Relaxed crystal structures

BaLa2SiN4 (I-42d), relaxed in r2SCAN:
{"group": "I-42d", "cell": {"a": 8.634, "c": 7.018}, "sites": [["Si", "4a", 0, 0, 0], ["Ba", "4b", 0, 0, 0.5], ["La", "8d", 0.7804, 0.25, 0.125], ["N", "16e", 0.1666, 0.0368, 0.1447]]}

Ca2ThSiN4 (I-42d), relaxed in r2SCAN:
{"group": "I-42d", "cell": {"a": 8.267, "c": 6.339}, "sites": [["Si", "4a", 0, 0, 0], ["Th", "4b", 0, 0, 0.5], ["Ca", "8d", 0.7885, 0.25, 0.125], ["N", "16e", 0.1671, 0.0347, 0.1716]]}

Mg2ThSiN4 (I-42m), relaxed in r2SCAN:
{"group": "I-42m", "cell": {"a": 5.338, "c": 6.869}, "sites": [["Si", "2a", 0, 0, 0], ["Th", "2b", 0, 0, 0.5], ["Mg", "4d", 0, 0.5, 0.25], ["N", "8i", 0.1998, 0.1998, 0.1345]]}

Li2LaSiN3 (C2/m), relaxed in r2SCAN:
{"group": "C2/m", "cell": {"a": 6.417, "b": 9.338, "c": 6.032, "beta": 91.99}, "sites": [["Li", "8j", 0.1816, 0.3452, 0.898], ["La", "4h", 0, 0.1904, 0.5], ["Si", "4i", 0.3938, 0, 0.669], ["N", "4i", 0.3265, 0, 0.3723], ["N", "8j", 0.1848, 0.3387, 0.2282]]}

AlTh2SiN5 (Ima2), relaxed in r2SCAN:
{"group": "Ima2", "cell": {"a": 15.002, "b": 5.547, "c": 5.411}, "sites": [["Th", "8c", 0.1131, 0.0081, 0.492], ["Al", "4a", 0, 0, -0.0053], ["Si", "4b", 0.25, 0.937, 0.9833], ["N", "8c", 0.9892, 0.2534, 0.2419], ["N", "8c", 0.1492, 0.0787, 0.0135], ["N", "4b", 0.25, 0.8032, 0.6929]]}

Th2SiN4 (P21/m), relaxed in r2SCAN:
{"group": "P2_1/m", "cell": {"a": 5.561, "b": 5.612, "c": 6.88, "beta": 93.74}, "sites": [["Th", "2e", 0.2299, 0.25, 0.376], ["Th", "2e", 0.7658, 0.25, 0.9707], ["Si", "2e", 0.2532, 0.25, 0.806], ["N", "2e", 0.3522, 0.25, 0.053], ["N", "2e", 0.503, 0.25, 0.6685], ["N", "4f", 0.0602, 0.0103, 0.7622]]}

Th2SiN4 (Fddd), relaxed in r2SCAN:
{"group": "Fddd", "origin": 2, "cell": {"a": 6.593, "b": 12.481, "c": 10.202}, "sites": [["Si", "8a", 0.125, 0.125, 0.125], ["Th", "16g", 0.125, 0.125, 0.4339], ["N", "32h", 0.9648, 0.0561, 0.2351]]}

ScTh2SiN5 (Imma), relaxed in r2SCAN:
{"group": "Imma", "cell": {"a": 5.634, "b": 14.893, "c": 5.757}, "sites": [["Sc", "4a", 0, 0, 0], ["Th", "8h", 0, 0.1194, 0.4935], ["Si", "4e", 0, 0.25, 0.0504], ["N", "4c", 0.25, 0.25, 0.25], ["N", "8g", 0.25, 0.0302, 0.25], ["N", "8h", 0, 0.1518, 0.8981]]}

ThSi2N4 (I-4), relaxed in r2SCAN:
{"group": "I-4", "cell": {"a": 5.153, "c": 6.918}, "sites": [["Si", "2a", 0, 0, 0], ["Si", "2c", 0, 0.5, 0.25], ["Th", "2b", 0, 0, 0.5], ["N", "8g", 0.1485, 0.2428, 0.1349]]}

ThGeSiN4 (I-4), relaxed in r2SCAN:
{"group": "I-4", "cell": {"a": 5.266, "c": 6.793}, "sites": [["Si", "2a", 0, 0, 0], ["Ge", "2c", 0, 0.5, 0.25], ["Th", "2b", 0, 0, 0.5], ["N", "8g", 0.1646, 0.2289, 0.135]]}
